Relaxed surfaces of SrO (P4/mnc)

Miller indices refer to the conventional cell with roughly a = 8.2 Å, c = 20.7 Å. A slab's termination, or an adsorbate's site, needn't be the most stable one. Unless it was free, the lattice is the bulk crystal's, which may come from another functional.

A (210) slab (114 O and 114 Sr atoms), relaxed in r2SCAN with the first 98 atoms held:
228
Lattice="18.2635 0 0 0 20.6215 0 0 0 26.3981" pbc="T T F"
Sr 12.239 5.155 11.182
Sr 12.239 15.466 11.182
O 16.417 2.553 11.338
O 16.417 18.068 11.338
Sr 1.812 0 11.395
Sr 5.501 0 11.387
Sr 9.132 0 11.373
Sr 12.762 0 11.359
Sr 16.451 0 11.351
O 9.132 2.527 11.373
O 1.846 2.553 11.408
O 5.514 2.553 11.353
O 12.749 2.553 11.393
Sr 9.132 7.76 11.373
O 9.132 10.311 11.373
Sr 9.132 12.861 11.373
O 1.846 18.068 11.408
O 5.514 18.068 11.353
O 9.132 18.094 11.373
O 12.749 18.068 11.393
Sr 6.024 5.155 11.564
Sr 6.024 15.466 11.564
O 6.559 7.758 11.701
Sr 6.549 10.311 11.736
O 6.559 12.864 11.701
Sr 1.635 5.155 11.918
Sr 1.635 15.466 11.918
Sr 3.979 7.744 12.132
O 4.013 10.311 12.129
Sr 3.979 12.877 12.132
Sr 1.463 10.311 12.442
O 1.498 7.758 12.452
O 1.498 12.864 12.452
O 3.891 5.155 12.67
O 3.891 15.466 12.67
O 17.194 10.311 12.839
Sr 17.196 7.744 12.873
Sr 17.196 12.877 12.873
O 17.734 5.155 12.96
O 17.734 15.466 12.96
O 3.664 0 13.175
O 7.294 0 13.223
O 10.982 0 13.21
O 14.611 0 13.199
O 18.239 0 13.188
Sr 3.638 2.566 13.153
Sr 7.32 2.566 13.246
Sr 11.005 2.566 13.185
Sr 14.611 2.55 13.199
Sr 18.217 2.566 13.213
O 14.611 7.784 13.199
Sr 14.611 10.311 13.199
O 14.611 12.838 13.199
Sr 3.638 18.055 13.153
Sr 7.32 18.055 13.246
Sr 11.005 18.055 13.185
Sr 14.611 18.071 13.199
Sr 18.217 18.055 13.213
O 11.487 5.155 13.438
O 11.487 15.466 13.438
Sr 12.025 7.744 13.525
Sr 12.025 12.877 13.525
O 12.028 10.311 13.559
O 7.067 5.155 13.728
O 7.067 15.466 13.728
O 9.46 7.758 13.946
O 9.46 12.864 13.946
Sr 9.495 10.311 13.956
Sr 6.98 7.744 14.266
O 6.946 10.311 14.269
Sr 6.98 12.877 14.266
Sr 9.323 5.155 14.48
Sr 9.323 15.466 14.48
O 4.399 7.758 14.697
Sr 4.409 10.311 14.662
O 4.399 12.864 14.697
Sr 4.934 5.155 14.835
Sr 4.934 15.466 14.835
Sr 1.826 0 15.025
Sr 5.457 0 15.011
Sr 9.146 0 15.003
Sr 12.77 0 15.047
Sr 16.459 0 15.04
O 1.826 2.527 15.025
O 5.444 2.553 15.045
O 9.112 2.553 14.99
O 16.472 2.553 15.005
Sr 1.826 7.76 15.025
O 1.826 10.311 15.025
Sr 1.826 12.861 15.025
O 1.826 18.094 15.025
O 5.444 18.068 15.045
O 9.112 18.068 14.99
O 16.472 18.068 15.005
O 12.804 2.553 15.061
O 12.804 18.068 15.061
Sr 16.982 5.155 15.216
Sr 16.982 15.466 15.216
Sr 8.929 0 7.827
Sr 12.869 0 7.797
Sr 13.263 4.934 7.842
Sr 16.105 7.957 7.826
Sr 16.105 12.664 7.826
Sr 13.263 15.687 7.842
Sr 16.64 0 7.865
O 12.882 2.529 7.906
O 8.958 2.577 7.94
O 16.087 10.311 7.851
O 8.958 18.044 7.94
O 12.882 18.092 7.906
O 13.787 7.786 8.026
O 13.787 12.836 8.026
O 16.54 2.358 8.082
Sr 8.832 5.195 8.125
Sr 13.636 10.311 8.128
Sr 8.832 15.426 8.125
O 16.54 18.264 8.082
Sr 11.268 7.758 8.618
O 11.234 10.311 8.625
Sr 11.268 12.864 8.618
Sr 8.699 10.311 8.818
O 11.155 5.237 8.884
O 8.796 7.747 8.86
O 8.796 12.875 8.86
O 11.155 15.384 8.884
Sr 6.185 7.658 9.234
Sr 6.185 12.963 9.234
O 10.928 0 9.306
Sr 10.941 2.583 9.312
O 6.835 5.073 9.316
O 6.255 10.311 9.254
O 6.835 15.548 9.316
Sr 10.941 18.038 9.312
O 14.573 0 9.519
Sr 14.663 2.525 9.541
Sr 0.005 2.619 9.527
Sr 0.005 18.002 9.527
Sr 14.663 18.096 9.541
O 7.391 0 9.641
Sr 3.712 10.311 9.594
O 0.008 0 9.66
Sr 7.393 2.574 9.658
O 3.702 7.852 9.731
O 3.702 12.769 9.731
Sr 7.393 18.048 9.658
O 3.673 0 9.803
Sr 3.669 2.396 9.797
O 0.58 5.212 9.802
Sr 1.244 7.691 9.838
Sr 1.244 12.931 9.838
O 0.58 15.41 9.802
Sr 3.669 18.226 9.797
O 14.326 5.22 9.962
O 1.138 10.311 9.972
O 14.326 15.401 9.962
O 16.739 7.782 10.143
O 16.739 12.84 10.143
Sr 16.914 10.311 10.253
O 14.188 10.311 10.63
Sr 16.64 5.163 10.734
Sr 14.261 7.751 10.662
Sr 14.261 12.871 10.662
Sr 16.64 15.458 10.734
O 11.703 7.741 11.012
O 11.703 12.881 11.012
Sr 11.675 10.311 11.067
O 17.531 7.744 15.33
O 17.531 12.878 15.33
Sr 17.492 10.311 15.354
Sr 12.57 5.276 15.638
Sr 12.57 15.346 15.638
O 12.336 7.786 15.939
O 12.336 12.835 15.939
Sr 14.847 7.767 16.068
Sr 12.315 10.311 16.057
O 14.939 10.311 16.075
Sr 14.847 12.854 16.068
O 14.87 5.127 16.467
O 9.871 10.311 16.455
O 14.87 15.495 16.467
O 7.277 0 16.608
O 10.904 0 16.616
Sr 7.239 2.406 16.613
O 10.443 4.905 16.61
Sr 9.826 7.737 16.574
Sr 9.826 12.885 16.574
O 10.443 15.717 16.61
Sr 7.239 18.215 16.613
O 14.738 0 16.722
Sr 10.892 2.504 16.672
Sr 3.544 2.563 16.739
Sr 14.727 2.561 16.662
O 7.322 7.851 16.657
O 7.322 12.771 16.657
Sr 3.544 18.059 16.739
Sr 10.892 18.118 16.672
Sr 14.727 18.06 16.662
O 3.553 0 16.768
Sr 7.277 10.311 16.804
O 4.173 5.028 17.099
O 4.751 10.311 17.14
O 4.173 15.594 17.099
O 18.222 0 17.19
Sr 18.243 2.6 17.192
Sr 4.821 7.655 17.163
Sr 4.821 12.966 17.163
Sr 18.243 18.022 17.192
O 18.101 5.214 17.491
O 2.284 7.739 17.527
O 2.284 12.882 17.527
O 18.101 15.408 17.491
Sr 2.322 10.311 17.571
Sr 18.069 7.77 17.739
Sr 18.069 12.851 17.739
O 18.031 10.311 17.779
Sr 2.169 5.203 18.267
Sr 2.169 15.418 18.267
O 15.788 7.771 18.353
Sr 15.734 10.311 18.444
O 15.788 12.85 18.353
O 1.984 2.573 18.478
O 16.151 2.578 18.519
O 1.984 18.048 18.478
O 16.151 18.044 18.519
Sr 2.003 0 18.591
Sr 16.178 0 18.608
Sr 15.951 5.177 18.576
Sr 15.951 15.444 18.576

A (100) slab (76 O and 76 Sr atoms), relaxed in r2SCAN with the first 70 atoms held:
152
Lattice="8.1677 0 0 0 20.6215 0 0 0 31.7354" pbc="T T F"
Sr 2.473 0 12.614
O 2.448 2.553 12.641
Sr 5.709 7.744 12.649
O 5.697 10.311 12.617
Sr 5.709 12.877 12.649
O 2.448 18.068 12.641
Sr 2.865 5.155 13.003
O 5.267 5.155 12.967
Sr 2.865 15.466 13.003
O 5.267 15.466 12.967
O 4.917 0 13.397
Sr 4.949 2.566 13.409
O 3.227 7.758 13.42
Sr 3.254 10.311 13.395
O 3.227 12.864 13.42
Sr 4.949 18.055 13.409
O 7.311 2.553 14.232
Sr 0.865 7.744 14.242
Sr 0.865 12.877 14.242
O 7.311 18.068 14.232
Sr 7.338 0 14.257
O 0.833 10.311 14.255
Sr 6.949 5.155 14.649
Sr 6.949 15.466 14.649
O 1.183 5.155 14.684
O 1.183 15.466 14.684
O 1.613 0 15.034
Sr 1.626 2.566 15.003
O 6.532 7.758 15.011
Sr 6.557 10.311 15.038
O 6.532 12.864 15.011
Sr 1.626 18.055 15.003
Sr 4.084 0 15.868
O 4.084 2.527 15.868
Sr 4.084 7.76 15.868
O 4.084 10.311 15.868
Sr 4.084 12.861 15.868
O 4.084 18.094 15.868
O 6.555 0 16.701
Sr 6.542 2.566 16.732
O 1.636 7.758 16.725
Sr 1.611 10.311 16.698
O 1.636 12.864 16.725
Sr 6.542 18.055 16.732
Sr 1.219 5.155 17.087
O 6.984 5.155 17.051
Sr 1.219 15.466 17.087
O 6.984 15.466 17.051
Sr 0.83 0 17.479
O 0.857 2.553 17.503
Sr 7.303 7.744 17.493
O 7.334 10.311 17.48
Sr 7.303 12.877 17.493
O 0.857 18.068 17.503
O 3.251 0 18.339
Sr 3.219 2.566 18.326
O 4.941 7.758 18.316
Sr 4.914 10.311 18.341
O 4.941 12.864 18.316
Sr 3.219 18.055 18.326
Sr 5.303 5.155 18.733
Sr 5.303 15.466 18.733
O 2.901 5.155 18.768
O 2.901 15.466 18.768
Sr 5.695 0 19.121
O 5.72 2.553 19.094
Sr 2.458 7.744 19.087
O 2.471 10.311 19.118
Sr 2.458 12.877 19.087
O 5.72 18.068 19.094
Sr 3.887 7.96 7.835
Sr 3.887 12.661 7.835
O 3.822 10.311 7.889
O 6.843 0 8.64
Sr 6.839 2.545 8.564
O 1.676 7.699 8.605
Sr 1.492 10.311 8.625
O 1.676 12.923 8.605
Sr 6.839 18.077 8.564
Sr 1.282 5.02 8.766
Sr 1.282 15.602 8.766
O 7.145 5.187 8.922
O 7.145 15.434 8.922
Sr 0.941 0 9.342
O 0.886 2.558 9.414
Sr 7.415 7.727 9.408
Sr 7.415 12.894 9.408
O 0.886 18.063 9.414
O 7.384 10.311 9.453
O 4.944 7.756 10.004
O 4.944 12.865 10.004
Sr 4.983 10.311 10.152
O 3.225 0 10.302
Sr 3.164 2.524 10.325
Sr 3.164 18.098 10.325
O 2.889 5.097 10.519
Sr 5.348 5.16 10.516
O 2.889 15.524 10.519
Sr 5.348 15.461 10.516
O 5.706 2.595 10.703
O 5.706 18.027 10.703
Sr 5.686 0 10.795
O 2.437 10.311 10.921
Sr 2.448 7.723 10.969
Sr 2.448 12.898 10.969
O 0.021 0 11.741
O 8.157 7.78 11.719
O 8.157 12.842 11.719
Sr 8.146 2.544 11.851
Sr 8.163 10.311 11.859
Sr 8.146 18.078 11.851
O 0.001 7.811 19.83
O 0.001 12.811 19.83
O 8.146 0 19.919
Sr 8.126 10.311 19.942
Sr 8.161 2.635 19.991
Sr 8.161 17.987 19.991
Sr 2.439 0 20.784
O 2.409 2.575 20.758
O 2.409 18.046 20.758
O 5.68 10.311 20.948
Sr 5.643 7.715 20.971
Sr 5.643 12.907 20.971
O 5.369 5.138 21.171
Sr 2.916 5.164 21.234
Sr 2.916 15.457 21.234
O 5.369 15.484 21.171
O 3.166 7.771 21.366
O 3.166 12.851 21.366
Sr 3.176 10.311 21.517
O 4.918 0 21.591
Sr 4.976 2.533 21.616
Sr 4.976 18.088 21.616
O 7.348 2.506 22.3
Sr 0.875 7.683 22.273
O 0.821 10.311 22.281
Sr 0.875 12.938 22.273
O 7.348 18.115 22.3
Sr 7.398 0 22.372
O 1.002 5.176 22.659
O 1.002 15.446 22.659
Sr 6.873 5.088 23.015
Sr 6.873 15.533 23.015
O 1.552 0 23.09
Sr 1.529 2.703 23.134
O 6.812 7.754 23.058
O 6.812 12.868 23.058
Sr 1.529 17.918 23.134
Sr 6.813 10.311 23.191
O 3.813 2.358 23.714
O 3.813 18.263 23.714
Sr 3.786 0 23.928

A (110) slab (76 O and 76 Sr atoms), relaxed in r2SCAN:
152
Lattice="11.5509 0 0 0 20.6215 0 0 0 26.9509" pbc="T T F"
Sr 0.279 10.311 7.708
Sr 5.992 7.968 7.841
Sr 5.992 12.654 7.841
O 6.025 10.311 7.869
O 0.214 7.961 7.977
O 0.214 12.661 7.977
Sr 2.993 2.536 8.8
Sr 8.755 4.951 8.802
Sr 2.346 7.635 8.757
O 8.037 7.766 8.846
O 8.037 12.855 8.846
Sr 2.346 12.986 8.757
Sr 8.755 15.671 8.802
Sr 2.993 18.085 8.8
O 3.085 0 8.928
Sr 8.886 0 8.93
O 2.913 5.072 8.86
O 2.386 10.311 8.866
O 2.913 15.549 8.86
O 8.855 2.522 9.008
Sr 8.205 10.311 8.953
O 8.855 18.1 9.008
Sr 10.41 7.738 9.861
O 4.749 7.758 9.886
O 4.749 12.864 9.886
Sr 10.41 12.884 9.861
Sr 4.584 10.311 9.956
O 10.435 10.311 9.972
Sr 1.111 0 10.217
O 1.156 2.535 10.25
O 1.156 18.086 10.25
O 6.955 0 10.277
Sr 6.9 2.521 10.34
Sr 6.9 18.101 10.34
Sr 1.16 5.123 10.506
Sr 4.61 5.115 10.494
O 7.059 5.074 10.485
O 10.3 5.107 10.514
Sr 1.16 15.499 10.506
Sr 4.61 15.507 10.494
O 7.059 15.548 10.485
O 10.3 15.514 10.514
O 4.478 2.565 10.787
O 4.478 18.056 10.787
Sr 4.542 0 10.905
O 10.27 0 10.996
Sr 10.409 2.546 10.998
Sr 1.198 10.311 11.018
Sr 10.409 18.075 10.998
O 1.18 7.724 11.085
Sr 6.95 7.716 11.137
O 7.008 10.311 11.129
O 1.18 12.897 11.085
Sr 6.95 12.906 11.137
O 2.923 5.154 12.234
O 2.923 15.468 12.234
Sr 8.692 5.145 12.308
Sr 3.476 7.708 12.295
O 9.253 7.735 12.328
O 3.493 10.311 12.251
Sr 9.264 10.311 12.318
Sr 3.476 12.913 12.295
O 9.253 12.887 12.328
Sr 8.692 15.477 12.308
O 2.34 0 12.36
Sr 2.384 2.586 12.369
Sr 2.384 18.036 12.369
Sr 8.127 0 12.453
O 8.073 2.574 12.48
O 8.073 18.048 12.48
Sr 0.038 7.791 13.249
Sr 0.038 12.83 13.249
O 5.774 7.797 13.417
O 0.027 10.311 13.373
Sr 5.796 10.311 13.398
O 5.774 12.824 13.417
O 11.55 2.514 13.534
O 11.55 18.108 13.534
Sr 0.021 0 13.553
O 5.803 0 13.578
Sr 5.814 2.52 13.702
Sr 5.814 18.102 13.702
O 2.297 7.737 14.471
Sr 2.352 10.311 14.498
O 2.297 12.884 14.471
Sr 3.489 0 14.633
O 3.478 2.576 14.623
Sr 2.916 5.166 14.643
Sr 8.16 7.725 14.582
O 8.115 10.311 14.591
Sr 8.16 12.897 14.582
Sr 2.916 15.455 14.643
O 3.478 18.045 14.623
O 9.268 0 14.7
Sr 9.252 2.602 14.656
O 8.698 5.157 14.717
O 8.698 15.465 14.717
Sr 9.252 18.019 14.656
O 1.232 0 15.822
Sr 1.175 2.595 15.814
Sr 1.175 18.026 15.814
Sr 6.973 0 15.933
O 6.955 2.586 15.866
O 6.955 18.035 15.866
Sr 4.633 7.765 15.953
O 4.494 10.311 15.955
Sr 10.318 10.311 16.046
Sr 4.633 12.857 15.953
O 10.253 7.745 16.164
O 10.253 12.876 16.164
O 4.524 5.204 16.437
Sr 6.935 5.188 16.445
O 4.524 15.418 16.437
Sr 6.935 15.434 16.445
O 1.283 5.237 16.466
Sr 10.385 5.196 16.457
O 1.283 15.385 16.466
Sr 10.385 15.426 16.457
Sr 1.124 7.79 16.611
Sr 1.124 12.832 16.611
O 6.931 7.776 16.701
O 1.179 10.311 16.674
Sr 6.886 10.311 16.734
O 6.931 12.846 16.701
O 4.659 0 16.978
Sr 10.36 0 16.995
Sr 4.635 2.573 17.089
O 10.524 2.553 17.065
Sr 4.635 18.049 17.089
O 10.524 18.069 17.065
O 3.079 7.789 17.943
O 3.079 12.833 17.943
Sr 2.429 0 17.998
Sr 3.11 10.311 18.02
O 8.861 10.311 18.023
O 8.161 0 18.085
O 2.261 2.545 18.105
O 8.689 5.239 18.091
Sr 2.98 5.36 18.149
Sr 2.98 15.261 18.149
O 8.689 15.383 18.091
O 2.261 18.077 18.105
Sr 8.121 2.676 18.194
Sr 8.769 7.774 18.151
Sr 8.769 12.847 18.151
Sr 8.121 17.946 18.194
O 5.989 2.35 18.973
O 5.989 18.271 18.973
O 0.25 0 19.082
Sr 0.216 2.343 19.11
Sr 0.216 18.278 19.11
Sr 6.054 0 19.243

A (211) slab (114 O and 114 Sr atoms), relaxed in r2SCAN with the first 94 atoms held:
228
Lattice="18.2635 0 0 -7.3054 20.9425 0 0 0 27.3604" pbc="T T F"
O 10.211 15.591 11.576
O 7.305 2.548 11.699
O 10.934 2.546 11.687
O 14.622 2.544 11.675
O -0.011 2.553 11.722
O 3.677 2.55 11.71
O 12.784 13.02 11.699
O -2.906 10.448 11.821
Sr 7.631 15.679 11.998
Sr 3.699 0.019 12.132
Sr 7.305 0.037 12.143
Sr 14.596 0.013 12.1
Sr 2.017 7.848 12.061
Sr 12.784 10.508 12.143
Sr 10.201 13.083 12.056
O 7.544 18.322 12.077
Sr 0.014 0.029 12.192
Sr 10.912 0.024 12.16
O 5.151 15.722 12.316
Sr -2.372 7.91 12.41
O 7.665 13.152 12.444
O 3.124 18.373 12.363
O 10.211 10.563 12.467
Sr 2.585 15.808 12.728
Sr 9.677 7.977 12.786
Sr 5.116 13.206 12.752
O -3.124 18.456 12.833
Sr 7.631 10.625 12.894
O 1.806 5.375 13.017
O 9.167 5.377 13.032
O -1.862 5.384 13.071
O 5.499 5.387 13.086
O 12.784 5.355 13.056
Sr 5.288 8.038 13.135
O 2.583 13.275 13.143
O 0 15.827 13.056
O 10.719 18.507 13.119
O 5.151 10.694 13.207
Sr -2.585 15.922 13.37
Sr 1.841 2.863 13.475
Sr 5.465 2.871 13.519
Sr 9.154 2.869 13.511
Sr 12.784 2.867 13.497
Sr 16.415 2.864 13.483
Sr 0 13.338 13.497
Sr 2.585 10.754 13.624
O -5.151 15.982 13.787
O 1.806 0.347 13.908
O 9.167 0.349 13.923
O 12.784 0.379 13.938
O 7.544 8.17 13.875
O 0 10.85 13.938
O -2.583 13.401 13.851
Sr -5.288 18.638 13.859
O 5.499 0.359 13.977
O 16.402 0.356 13.962
Sr 10.632 16.051 14.1
O 3.124 8.22 14.161
Sr 13.148 13.47 14.242
Sr 8.587 18.7 14.208
Sr -2.585 10.868 14.265
O 8.052 16.113 14.527
O 15.14 8.303 14.631
O 10.598 13.525 14.55
Sr 2.372 18.766 14.584
O 13.113 10.954 14.677
Sr 7.291 5.704 14.802
Sr 14.657 5.71 14.834
Sr 0 5.697 14.85
Sr 3.606 5.715 14.862
Sr 10.972 5.721 14.893
O 10.719 8.354 14.917
Sr 8.062 13.593 14.937
Sr 5.479 16.168 14.85
Sr -2.017 18.828 14.933
Sr 10.632 10.997 14.995
O 2.906 16.228 15.173
O 0 3.185 15.295
O 3.629 3.183 15.284
O 7.317 3.181 15.272
O 10.947 3.19 15.319
O 14.635 3.187 15.306
O 5.479 13.657 15.295
O 8.052 11.085 15.417
Sr 0.326 16.316 15.595
Sr 0 0.674 15.74
Sr 7.291 0.65 15.697
Sr 14.657 0.656 15.729
Sr 12.975 8.485 15.658
Sr 5.479 11.145 15.74
Sr 2.896 13.72 15.653
O 0.239 18.959 15.673
Sr 3.606 0.661 15.757
Sr 10.972 0.666 15.789
Sr 7.291 4.119 7.892
O 7.239 1.785 8.337
Sr -3.636 14.798 8.486
Sr -0.115 20.265 8.766
O 12.367 14.915 8.941
O -3.543 12.528 8.976
Sr -1.388 6.8 9.132
Sr 12.275 12.459 9.239
Sr 9.771 14.922 9.18
O 4.257 17.461 9.312
Sr 12.512 7.388 9.397
O 8.875 4.432 9.518
O 5.715 4.484 9.506
Sr -3.417 10.081 9.467
O 9.841 12.572 9.635
O -0.376 17.806 9.571
O 16.468 4.657 9.746
O 12.675 4.875 9.688
O 12.538 10.035 9.689
O 7.441 15.036 9.663
Sr 4.761 15.283 9.743
O 1.822 4.547 9.788
Sr 9.059 2.089 9.943
Sr 5.496 2.165 9.994
O 14.871 7.633 10.046
Sr 7.226 12.629 9.971
Sr 1.879 2.222 10.071
Sr 16.481 2.216 10.058
Sr 12.718 2.292 10.06
Sr 9.757 9.971 10.069
Sr 2.154 18.03 10.078
O 4.717 12.672 10.345
O 2.144 15.286 10.418
O 1.576 20.603 10.363
Sr -2.477 18.272 10.501
O -1.746 20.619 10.459
O 10.552 7.652 10.603
Sr 4.71 10.13 10.629
O 7.34 10.252 10.551
Sr -0.215 15.503 10.57
O 9.199 20.767 10.597
O 12.715 0.002 10.659
Sr 2.255 12.858 10.669
O -2.984 15.555 10.694
O -5.421 20.816 10.681
Sr 3.821 5.262 10.834
Sr 9.558 18.412 10.907
Sr 10.724 5.109 11.026
Sr 14.511 5.068 11.144
O 4.15 7.77 11.103
O -0.36 7.858 11.062
O -0.339 12.904 11.123
Sr 5.317 18.385 11.095
Sr 7.28 5.101 11.228
Sr 0.107 5.023 11.287
O 2.169 10.398 11.319
Sr -2.823 12.988 11.287
Sr 12.701 15.523 11.287
Sr -0.199 10.447 11.455
O -2.127 16.357 15.86
Sr 8.526 8.6 16.01
O -4.208 19.054 16.061
O 2.934 11.158 16.216
O 0.393 13.793 16.167
Sr -2.279 13.824 16.306
Sr 0.376 11.272 16.43
Sr -4.855 16.527 16.394
O 5.534 5.939 16.522
O 10.857 16.391 16.522
O 1.745 6.042 16.563
Sr 2.623 8.452 16.622
O 7.903 19.102 16.558
O 12.67 6.039 16.741
O 9.025 6.024 16.839
Sr -1.999 8.744 16.775
O -2.054 11.315 16.846
Sr 5.455 3.516 16.878
O -1.811 6.143 16.932
O -4.78 14.044 16.894
Sr 8.41 16.546 16.887
O 3.368 19.187 16.911
Sr 1.809 3.505 16.952
Sr 12.811 3.53 17.015
Sr 10.923 13.971 17.001
Sr 9.006 3.526 17.093
Sr 16.467 3.554 17.222
O 5.799 16.594 17.325
O 1.791 1.103 17.391
O 10.83 11.525 17.388
O 8.347 13.998 17.394
O 5.647 1.078 17.456
Sr 3.35 16.654 17.546
O 12.661 1.093 17.623
Sr 13.338 11.238 17.693
O 16.491 1.097 17.802
O 14.134 8.692 17.81
O 0.36 8.768 17.78
Sr 8.471 11.559 17.825
Sr 5.905 14.171 17.788
Sr 5.812 19.148 17.783
Sr 1.225 19.275 17.803
O 8.938 0.97 18.046
O 3.289 14.249 18.054
O 0.829 16.872 18.114
Sr -1.774 16.809 18.227
Sr 0.201 6.244 18.287
Sr 10.852 6.156 18.302
Sr 7.013 6.286 18.262
O 7.476 8.717 18.289
O 5.811 11.69 18.25
Sr 14.475 6.31 18.366
Sr -5.003 19.328 18.362
Sr 3.309 11.868 18.479
Sr 0.778 14.349 18.538
Sr 9.152 19.635 18.613
O 7.073 3.837 18.683
O 10.872 3.837 18.66
O 0.195 3.889 18.67
O 14.533 3.898 18.678
O -1.746 14.439 18.731
O -4.054 17.03 18.701
O 3.385 9.403 19.036
O 0.828 11.836 19.076
Sr 0.32 1.418 19.201
Sr 14.554 1.468 19.238
Sr 6.94 1.634 19.225
Sr 10.946 1.574 19.17
Sr -1.8 12.018 19.184
Sr -4.199 14.568 19.235
Sr 5.723 9.678 19.376
O -6.948 20.044 19.394
O -4.014 12.287 19.579
O 7.049 20.119 19.562
Sr 1.198 9.646 19.71

A (110) slab (76 O and 76 Sr atoms), relaxed in r2SCAN with the first 64 atoms held:
152
Lattice="11.5509 0 0 0 20.6215 0 0 0 25.8259" pbc="T T F"
Sr 1.164 5.155 10.588
Sr 4.612 5.155 10.588
O 6.99 5.155 10.588
O 10.337 5.155 10.588
Sr 1.164 15.466 10.588
Sr 4.612 15.466 10.588
O 6.99 15.466 10.588
O 10.337 15.466 10.588
Sr 4.614 0 11.14
O 10.393 0 11.139
O 4.65 2.553 11.138
Sr 10.424 2.566 11.126
Sr 6.902 7.744 11.126
O 1.125 7.758 11.138
Sr 1.162 10.311 11.14
O 6.934 10.311 11.139
O 1.125 12.864 11.138
Sr 6.902 12.877 11.126
O 4.65 18.068 11.138
Sr 10.424 18.055 11.126
O 2.337 0 12.317
Sr 8.111 0 12.314
Sr 2.35 2.566 12.349
O 2.888 5.155 12.261
Sr 8.663 5.155 12.312
Sr 3.426 7.744 12.349
O 3.439 10.311 12.317
Sr 9.215 10.311 12.314
Sr 3.426 12.877 12.349
O 2.888 15.466 12.261
Sr 8.663 15.466 12.312
Sr 2.35 18.055 12.349
O 8.113 2.553 12.35
O 9.214 7.758 12.35
O 9.214 12.864 12.35
O 8.113 18.068 12.35
Sr 0 0 13.475
O 5.775 0 13.475
O 0 2.527 13.475
Sr 5.775 2.55 13.475
Sr 0 7.76 13.475
O 5.775 7.784 13.475
O 0 10.311 13.475
Sr 5.775 10.311 13.475
O 5.775 12.838 13.475
Sr 0 12.861 13.475
O 0 18.094 13.475
Sr 5.775 18.071 13.475
Sr 3.44 0 14.637
O 9.214 0 14.634
O 3.438 2.553 14.6
Sr 9.201 2.566 14.602
Sr 2.888 5.155 14.639
Sr 8.125 7.744 14.602
O 2.337 7.758 14.6
Sr 2.336 10.311 14.637
O 8.112 10.311 14.634
O 2.337 12.864 14.6
Sr 8.125 12.877 14.602
Sr 2.888 15.466 14.639
O 3.438 18.068 14.6
Sr 9.201 18.055 14.602
O 8.663 5.155 14.69
O 8.663 15.466 14.69
Sr 5.543 0 7.782
Sr 0.232 10.311 7.782
O 11.343 0 7.899
Sr 11.404 2.352 7.867
Sr 5.922 7.959 7.867
O 5.984 10.311 7.899
Sr 5.922 12.663 7.867
Sr 11.404 18.27 7.867
O 5.616 2.365 8.02
O 0.159 7.946 8.02
O 0.159 12.676 8.02
O 5.616 18.257 8.02
O 9.325 2.595 8.848
Sr 3.473 2.659 8.811
Sr 2.303 7.652 8.811
O 8.001 7.716 8.848
O 8.001 12.906 8.848
Sr 2.303 12.97 8.811
Sr 3.473 17.963 8.811
O 9.325 18.026 8.848
O 3.445 0 8.937
O 2.888 5.155 8.948
Sr 8.663 5.155 8.897
O 2.331 10.311 8.937
O 2.888 15.466 8.948
Sr 8.663 15.466 8.897
Sr 9.158 0 8.954
Sr 8.168 10.311 8.954
O 1.069 2.533 9.931
O 4.706 7.777 9.931
O 4.706 12.844 9.931
O 1.069 18.088 9.931
Sr 1.239 0 10.004
O 6.943 0 10.009
Sr 6.898 2.546 9.978
Sr 10.429 7.765 9.978
Sr 4.536 10.311 10.004
O 10.383 10.311 10.009
Sr 10.429 12.857 9.978
Sr 6.898 18.076 9.978
O 1.279 0 16.046
O 4.496 10.311 16.046
Sr 6.99 0 16.055
Sr 1.156 2.585 16.072
O 7.03 2.58 16.1
Sr 4.62 7.726 16.072
O 10.296 7.731 16.1
Sr 10.336 10.311 16.055
Sr 4.62 12.895 16.072
O 10.296 12.89 16.1
Sr 1.156 18.037 16.072
O 7.03 18.042 16.1
Sr 10.372 5.146 16.426
Sr 6.954 5.165 16.426
Sr 6.954 15.456 16.426
Sr 10.372 15.476 16.426
O 4.519 5.105 16.459
O 1.256 5.206 16.459
O 1.256 15.416 16.459
O 4.519 15.516 16.459
Sr 4.628 2.548 16.746
Sr 1.148 7.763 16.746
Sr 1.148 12.858 16.746
Sr 4.628 18.074 16.746
O 4.6 0 16.79
Sr 10.435 0 16.791
O 10.374 2.537 16.756
O 6.952 7.774 16.756
O 1.176 10.311 16.79
Sr 6.891 10.311 16.791
O 6.952 12.848 16.756
O 10.374 18.084 16.756
O 8.432 0 18.037
O 2.674 2.554 18.03
O 3.101 7.757 18.03
O 8.895 10.311 18.037
O 3.101 12.865 18.03
O 2.674 18.068 18.03
Sr 2.648 0 18.12
Sr 8.521 2.561 18.14
O 8.663 5.155 18.085
Sr 8.805 7.75 18.14
Sr 3.127 10.311 18.12
Sr 8.805 12.872 18.14
O 8.663 15.466 18.085
Sr 8.521 18.061 18.14
Sr 2.888 5.155 18.175
Sr 2.888 15.466 18.175
